Relaxed structures from a DFT study of Al on Si's site at the C core of the Lomer edge dislocation in SiC (F-43m)

They can include metastable forms and reference structures, such as a clean host or a free molecule. Learned potentials proposed many of the starting structures, and made any amorphous part.

The defect in the dipole's cell (AlC280Si279, charge +1), relaxed in r2SCAN:
560
Lattice="15.3561 -15.482 -1.5404 15.3562 15.482 1.5401 0 0 12.3218" pbc="T T T"
C 23.545 -3.75 -0.061
Si 15.325 -13.818 0.001
C 16.975 -12.724 0
C 13.924 -12.649 0
Si 15.754 -9.397 0
Si 18.834 -9.441 0
Si 12.742 -9.324 0
Si 9.73 -9.212 0
C 20.433 -8.354 -0.001
C 14.278 -8.267 -0.001
C 17.316 -8.304 -0.001
C 8.189 -8.198 0
C 11.272 -8.211 0
Si 6.649 -5.163 0
Si 9.727 -5.163 0
Si 12.736 -5.075 -0.001
Si 15.733 -4.99 -0.001
Si 18.828 -4.946 0
Si 21.987 -4.878 -0.01
Si 25.103 -4.878 -0.009
C 8.188 -4.179 0
C 5.178 -4.06 0.001
C 11.198 -4.06 -0.001
C 14.163 -3.905 -0.001
C 17.212 -3.858 -0.001
C 20.339 -3.787 0
C 26.75 -3.788 0.002
Si 7.037 -1.042 0
Si 9.338 -1.042 0
Si 4.185 -0.675 0.001
Si 12.189 -0.674 -0.001
Si 1.137 -0.58 0.001
Si 15.238 -0.579 -0.001
Si 18.342 -0.512 -0.001
Si 28.747 -0.513 0.002
Si 21.52 -0.365 0.008
Si 25.571 -0.365 0.011
C 15.079 -14.901 1.541
Si 14.082 -11.564 1.541
Si 17.131 -11.63 1.541
C 18.764 -10.561 1.54
C 15.669 -10.489 1.54
C 12.679 -10.378 1.54
Si 8.188 -7.185 1.54
Si 11.274 -7.19 1.54
Si 14.291 -7.199 1.539
Si 17.331 -7.191 1.539
Si 20.444 -7.199 1.54
Si 23.545 -7.203 1.54
C 6.641 -6.178 1.54
C 9.736 -6.178 1.54
C 12.78 -6.12 1.539
C 15.788 -6.082 1.539
C 18.869 -6.073 1.539
C 21.991 -6.037 1.54
Si 8.188 -3.176 1.54
Si 5.252 -3.019 1.541
Si 11.123 -3.018 1.539
Si 14.033 -2.821 1.539
Si 17.085 -2.756 1.539
Si 20.244 -2.65 1.539
Si 26.846 -2.65 1.541
Al 23.546 -2.506 1.54
C 6.772 -2.05 1.54
C 9.604 -2.05 1.54
C 3.936 -1.756 1.541
C 12.44 -1.755 1.539
C 15.453 -1.665 1.539
C 18.534 -1.604 1.539
C 28.556 -1.606 1.541
C 21.675 -1.425 1.539
C 25.416 -1.425 1.541
Si 6.244 1.439 1.54
Si 10.132 1.439 1.54
Si 3.058 1.601 1.541
Si 13.317 1.602 1.539
Si 16.407 1.665 1.539
Si 19.427 1.759 1.539
Si 27.663 1.759 1.541
Si 22.256 2.072 1.539
Si 24.835 2.072 1.541
C 8.189 2.409 1.54
C 4.785 2.655 1.541
C 11.591 2.655 1.54
C 14.758 2.758 1.54
C 17.81 2.833 1.54
C 20.705 3.042 1.54
C 26.386 3.042 1.54
C 23.545 3.317 1.54
Si 6.625 5.948 1.54
Si 9.752 5.948 1.54
Si 12.899 6.041 1.541
Si 15.979 6.085 1.54
Si 18.992 6.159 1.54
Si 22.002 6.27 1.54
C 8.189 7.108 1.54
C 11.3 7.127 1.54
C 14.417 7.177 1.541
C 17.455 7.214 1.541
C 20.461 7.271 1.54
Si 18.996 10.408 1.541
Si 12.906 10.536 1.542
Si 15.999 10.492 1.541
C 14.521 11.623 1.542
C 17.569 11.576 1.541
Si 15.324 -13.818 3.082
C 16.974 -12.724 3.081
C 13.923 -12.649 3.083
Si 15.754 -9.397 3.08
Si 18.834 -9.441 3.08
Si 12.741 -9.323 3.081
Si 9.73 -9.212 3.081
C 20.433 -8.354 3.08
C 14.278 -8.267 3.079
C 17.316 -8.304 3.08
C 8.189 -8.197 3.08
C 11.272 -8.211 3.08
Si 6.649 -5.163 3.08
Si 9.727 -5.163 3.08
Si 12.736 -5.075 3.08
Si 15.733 -4.99 3.079
Si 18.828 -4.946 3.078
Si 21.987 -4.878 3.089
Si 25.103 -4.878 3.09
C 8.188 -4.179 3.08
C 5.178 -4.06 3.081
C 11.198 -4.06 3.079
C 14.163 -3.905 3.079
C 17.212 -3.858 3.078
C 20.339 -3.787 3.078
C 26.75 -3.788 3.08
C 23.545 -3.75 3.141
Si 7.037 -1.042 3.081
Si 9.338 -1.042 3.08
Si 4.185 -0.675 3.081
Si 12.189 -0.674 3.079
Si 1.137 -0.58 3.082
Si 15.238 -0.579 3.079
Si 18.342 -0.512 3.078
Si 28.747 -0.513 3.081
Si 21.52 -0.365 3.069
Si 25.571 -0.365 3.072
C 5.905 0.379 3.081
C 10.471 0.379 3.08
C 2.807 0.518 3.081
C 13.569 0.519 3.08
C 16.653 0.582 3.08
C 19.741 0.688 3.086
C 27.348 0.687 3.088
C 22.728 1.063 3.08
C 24.363 1.063 3.082
Si 8.189 3.581 3.08
Si 4.913 3.763 3.081
Si 11.463 3.764 3.08
Si 14.601 3.852 3.08
Si 17.651 3.918 3.08
Si 20.608 4.092 3.08
Si 26.482 4.092 3.081
Si 23.545 4.279 3.081
C 6.599 4.782 3.08
C 9.778 4.782 3.08
C 12.969 4.92 3.081
C 16.064 4.992 3.081
C 19.056 5.103 3.081
C 22.014 5.265 3.08
C 25.076 5.265 3.08
Si 11.29 8.283 3.081
Si 14.402 8.29 3.081
Si 17.442 8.284 3.081
Si 20.458 8.293 3.08
C 9.743 9.445 3.081
C 12.864 9.408 3.081
C 15.944 9.399 3.081
C 18.953 9.361 3.081
Si 14.648 12.725 3.082
Si 17.698 12.66 3.081
C 16.28 13.816 3.082
C 15.073 -14.904 4.621
Si 14.081 -11.565 4.622
Si 17.13 -11.631 4.621
C 18.763 -10.562 4.62
C 15.668 -10.489 4.621
C 12.678 -10.378 4.621
Si 8.188 -7.185 4.621
Si 11.274 -7.19 4.621
Si 14.291 -7.198 4.62
Si 17.33 -7.192 4.62
Si 20.439 -7.206 4.623
Si 23.545 -7.209 4.623
C 6.641 -6.178 4.621
C 9.736 -6.178 4.62
C 12.78 -6.12 4.62
C 15.788 -6.082 4.619
C 18.868 -6.074 4.619
C 21.982 -6.048 4.626
Si 8.188 -3.176 4.621
Si 5.251 -3.018 4.621
Si 11.124 -3.018 4.62
Si 14.037 -2.821 4.619
Si 17.094 -2.758 4.618
Si 20.257 -2.668 4.615
Si 26.833 -2.669 4.617
Si 23.546 -2.57 4.611
C 6.771 -2.05 4.621
C 9.604 -2.05 4.62
C 3.933 -1.757 4.621
C 12.443 -1.755 4.62
C 15.46 -1.666 4.619
C 18.554 -1.607 4.618
C 28.535 -1.608 4.621
C 21.764 -1.477 4.616
C 25.326 -1.478 4.618
Si 6.243 1.438 4.621
Si 10.132 1.439 4.62
Si 3.057 1.601 4.622
Si 13.318 1.602 4.62
Si 16.408 1.664 4.62
Si 19.428 1.759 4.621
Si 27.662 1.759 4.623
Si 22.256 2.073 4.618
Si 24.836 2.073 4.62
C 8.189 2.409 4.621
C 4.785 2.655 4.621
C 11.592 2.654 4.62
C 14.759 2.757 4.621
C 17.811 2.832 4.623
C 20.705 3.042 4.621
C 26.386 3.043 4.622
C 23.545 3.316 4.621
Si 6.625 5.948 4.621
Si 9.752 5.948 4.621
Si 12.899 6.041 4.621
Si 15.979 6.085 4.621
Si 18.992 6.159 4.62
Si 22.002 6.271 4.62
C 8.189 7.108 4.621
C 11.3 7.127 4.621
C 14.417 7.177 4.621
C 17.455 7.214 4.622
C 20.461 7.272 4.621
Si 18.996 10.408 4.621
Si 12.906 10.536 4.621
Si 15.999 10.492 4.622
C 14.52 11.623 4.622
C 17.569 11.576 4.622
Si 15.321 -13.82 6.162
C 13.919 -12.653 6.161
C 16.972 -12.726 6.161
Si 15.754 -9.397 6.161
Si 18.832 -9.443 6.161
Si 12.741 -9.323 6.161
Si 9.73 -9.211 6.161
C 20.431 -8.358 6.162
C 14.278 -8.267 6.16
C 17.316 -8.304 6.16
C 8.189 -8.197 6.161
C 11.272 -8.21 6.161
Si 6.649 -5.163 6.161
Si 9.727 -5.163 6.161
Si 12.736 -5.074 6.16
Si 15.733 -4.989 6.159
Si 18.825 -4.949 6.159
Si 21.971 -4.885 6.16
Si 25.12 -4.885 6.161
C 8.188 -4.178 6.161
C 5.178 -4.06 6.162
C 11.199 -4.059 6.16
C 14.164 -3.905 6.16
C 17.214 -3.858 6.159
C 20.34 -3.79 6.159
C 26.75 -3.791 6.161
C 23.545 -3.694 6.173
Si 7.037 -1.042 6.161
Si 9.338 -1.041 6.16
Si 4.183 -0.676 6.162
Si 12.191 -0.675 6.16
Si 1.132 -0.581 6.162
Si 15.243 -0.58 6.159
Si 18.351 -0.517 6.158
Si 28.738 -0.517 6.161
Si 21.548 -0.374 6.155
Si 25.543 -0.374 6.157
C 5.903 0.378 6.161
C 10.473 0.378 6.16
C 2.804 0.517 6.162
C 13.572 0.518 6.16
C 16.66 0.579 6.16
C 19.757 0.675 6.16
C 27.333 0.675 6.162
C 22.73 1.063 6.16
C 24.36 1.063 6.161
Si 8.189 3.58 6.161
Si 4.912 3.763 6.161
Si 11.464 3.763 6.161
Si 14.602 3.852 6.161
Si 17.652 3.918 6.161
Si 20.609 4.093 6.16
Si 26.482 4.093 6.162
Si 23.545 4.28 6.161
C 6.598 4.782 6.161
C 9.779 4.782 6.161
C 12.97 4.92 6.161
C 16.065 4.992 6.162
C 19.056 5.103 6.161
C 22.015 5.266 6.161
C 25.076 5.265 6.161
Si 11.294 8.276 6.164
Si 14.403 8.29 6.161
Si 17.442 8.284 6.161
Si 20.458 8.293 6.161
C 9.751 9.433 6.167
C 12.865 9.407 6.162
C 15.945 9.399 6.162
C 18.953 9.362 6.162
Si 14.638 12.723 6.161
Si 17.694 12.66 6.162
C 16.272 13.815 6.162
C 15.073 -14.904 7.702
Si 14.081 -11.565 7.701
Si 17.129 -11.632 7.701
C 18.762 -10.564 7.701
C 15.668 -10.49 7.7
C 12.678 -10.378 7.7
Si 8.188 -7.185 7.701
Si 11.274 -7.19 7.701
Si 14.291 -7.198 7.7
Si 17.33 -7.193 7.7
Si 20.438 -7.206 7.7
Si 23.545 -7.21 7.701
C 6.641 -6.178 7.701
C 9.736 -6.178 7.701
C 12.78 -6.12 7.7
C 15.789 -6.082 7.7
C 18.868 -6.075 7.7
C 21.988 -6.04 7.701
Si 8.188 -3.176 7.701
Si 5.25 -3.018 7.702
Si 11.125 -3.018 7.7
Si 14.038 -2.821 7.7
Si 17.095 -2.759 7.7
Si 20.258 -2.67 7.7
Si 26.833 -2.67 7.702
Si 23.546 -2.547 7.701
C 6.771 -2.05 7.701
C 9.604 -2.05 7.7
C 3.932 -1.757 7.702
C 12.444 -1.756 7.7
C 15.462 -1.667 7.7
C 18.557 -1.609 7.7
C 28.532 -1.61 7.702
C 21.77 -1.479 7.7
C 25.319 -1.479 7.702
Si 6.242 1.438 7.701
Si 10.133 1.439 7.7
Si 3.055 1.6 7.702
Si 13.32 1.601 7.7
Si 16.411 1.663 7.7
Si 19.435 1.754 7.7
Si 27.655 1.754 7.702
Si 22.256 2.074 7.7
Si 24.835 2.074 7.702
C 8.189 2.408 7.701
C 4.784 2.654 7.701
C 11.593 2.654 7.7
C 14.761 2.756 7.7
C 17.815 2.829 7.701
C 20.706 3.042 7.701
C 26.385 3.042 7.701
C 23.545 3.316 7.701
Si 6.624 5.945 7.702
Si 9.753 5.945 7.702
Si 12.901 6.039 7.702
Si 15.979 6.085 7.701
Si 18.992 6.159 7.701
Si 22.003 6.271 7.701
C 8.189 7.105 7.703
C 11.302 7.124 7.703
C 14.417 7.177 7.702
C 17.455 7.214 7.702
C 20.461 7.272 7.701
Si 18.996 10.408 7.702
Si 12.909 10.533 7.701
Si 15.999 10.492 7.702
C 14.518 11.623 7.702
C 17.568 11.576 7.702
Si 15.324 -13.818 9.242
C 16.974 -12.725 9.241
C 13.923 -12.649 9.239
Si 15.753 -9.397 9.241
Si 18.832 -9.443 9.24
Si 12.741 -9.324 9.241
Si 9.73 -9.212 9.241
C 20.431 -8.358 9.239
C 14.278 -8.267 9.24
C 17.316 -8.305 9.24
C 8.189 -8.198 9.241
C 11.272 -8.211 9.241
Si 6.649 -5.163 9.241
Si 9.727 -5.163 9.241
Si 12.736 -5.074 9.24
Si 15.733 -4.99 9.24
Si 18.825 -4.949 9.241
Si 21.971 -4.885 9.241
Si 25.12 -4.885 9.242
C 8.188 -4.178 9.241
C 5.178 -4.06 9.242
C 11.199 -4.059 9.24
C 14.164 -3.905 9.24
C 17.214 -3.858 9.24
C 20.34 -3.79 9.241
C 26.75 -3.791 9.243
C 23.545 -3.694 9.229
Si 7.037 -1.042 9.241
Si 9.338 -1.041 9.241
Si 4.182 -0.676 9.242
Si 12.191 -0.675 9.24
Si 1.132 -0.582 9.243
Si 15.243 -0.58 9.24
Si 18.351 -0.516 9.24
Si 28.738 -0.517 9.243
Si 21.548 -0.374 9.244
Si 25.543 -0.374 9.247
C 5.903 0.378 9.242
C 10.473 0.378 9.241
C 2.804 0.517 9.242
C 13.572 0.518 9.241
C 16.66 0.579 9.24
C 19.757 0.675 9.24
C 27.333 0.675 9.242
C 22.73 1.063 9.24
C 24.36 1.063 9.242
Si 8.189 3.579 9.241
Si 4.912 3.762 9.241
Si 11.465 3.762 9.241
Si 14.603 3.851 9.24
Si 17.652 3.918 9.239
Si 20.609 4.093 9.24
Si 26.481 4.093 9.242
Si 23.545 4.28 9.241
C 6.598 4.78 9.241
C 9.779 4.78 9.241
C 12.972 4.918 9.241
C 16.065 4.992 9.241
C 19.056 5.103 9.241
C 22.015 5.266 9.241
C 25.076 5.265 9.241
Si 11.295 8.276 9.242
Si 14.404 8.289 9.242
Si 17.442 8.284 9.242
Si 20.458 8.293 9.241
C 9.745 9.442 9.242
C 12.865 9.407 9.242
C 15.944 9.399 9.242
C 18.953 9.362 9.242
Si 14.637 12.723 9.243
Si 17.693 12.66 9.242
C 16.27 13.814 9.242
C 15.079 -14.901 10.782
Si 14.082 -11.565 10.781
Si 17.131 -11.631 10.782
C 18.763 -10.561 10.781
C 15.669 -10.489 10.781
C 12.678 -10.378 10.781
Si 8.188 -7.185 10.781
Si 11.274 -7.19 10.781
Si 14.291 -7.199 10.781
Si 17.33 -7.192 10.781
Si 20.439 -7.206 10.778
Si 23.545 -7.209 10.779
C 6.641 -6.178 10.782
C 9.736 -6.178 10.781
C 12.78 -6.12 10.78
C 15.788 -6.082 10.78
C 18.868 -6.075 10.78
C 21.982 -6.048 10.775
Si 8.188 -3.176 10.781
Si 5.251 -3.018 10.782
Si 11.125 -3.018 10.781
Si 14.037 -2.821 10.78
Si 17.094 -2.758 10.781
Si 20.257 -2.668 10.785
Si 26.833 -2.669 10.787
Si 23.546 -2.57 10.791
C 6.771 -2.05 10.782
C 9.604 -2.05 10.781
C 3.933 -1.757 10.783
C 12.443 -1.755 10.781
C 15.46 -1.666 10.781
C 18.554 -1.607 10.781
C 28.535 -1.608 10.783
C 21.764 -1.477 10.784
C 25.326 -1.478 10.786
Si 6.243 1.438 10.782
Si 10.132 1.439 10.781
Si 3.057 1.601 10.782
Si 13.318 1.601 10.78
Si 16.409 1.664 10.78
Si 19.428 1.759 10.778
Si 27.662 1.759 10.781
Si 22.256 2.073 10.781
Si 24.836 2.073 10.784
C 8.189 2.408 10.781
C 4.784 2.654 10.782
C 11.592 2.654 10.781
C 14.759 2.757 10.781
C 17.811 2.832 10.779
C 20.705 3.042 10.78
C 26.386 3.043 10.781
C 23.545 3.316 10.781
Si 6.624 5.945 10.781
Si 9.753 5.945 10.781
Si 12.901 6.039 10.781
Si 15.98 6.085 10.781
Si 18.992 6.159 10.781
Si 22.002 6.271 10.781
C 8.189 7.105 10.78
C 11.302 7.124 10.78
C 14.417 7.176 10.782
C 17.455 7.214 10.782
C 20.461 7.272 10.781
Si 18.996 10.408 10.782
Si 12.909 10.533 10.784
Si 15.999 10.492 10.783
C 14.518 11.623 10.783
C 17.568 11.576 10.783
C 5.905 0.379 12.322
C 10.471 0.379 12.321
C 2.807 0.518 12.323
C 13.569 0.519 12.321
C 16.654 0.582 12.32
C 19.741 0.688 12.314
C 27.348 0.687 12.316
C 22.728 1.063 12.32
C 24.362 1.063 12.322
Si 8.189 3.581 12.322
Si 4.913 3.763 12.322
Si 11.464 3.763 12.321
Si 14.602 3.852 12.321
Si 17.651 3.918 12.32
Si 20.609 4.092 12.32
Si 26.482 4.092 12.322
Si 23.545 4.279 12.321
C 6.598 4.782 12.322
C 9.779 4.782 12.322
C 12.97 4.92 12.322
C 16.064 4.992 12.322
C 19.056 5.103 12.322
C 22.014 5.265 12.321
C 25.076 5.265 12.321
Si 11.294 8.276 12.32
Si 14.403 8.29 12.323
Si 17.442 8.284 12.322
Si 20.458 8.293 12.321
C 9.751 9.433 12.316
C 12.865 9.407 12.323
C 15.945 9.398 12.323
C 18.953 9.361 12.322
Si 14.639 12.723 12.324
Si 17.694 12.66 12.323
C 16.272 13.815 12.323
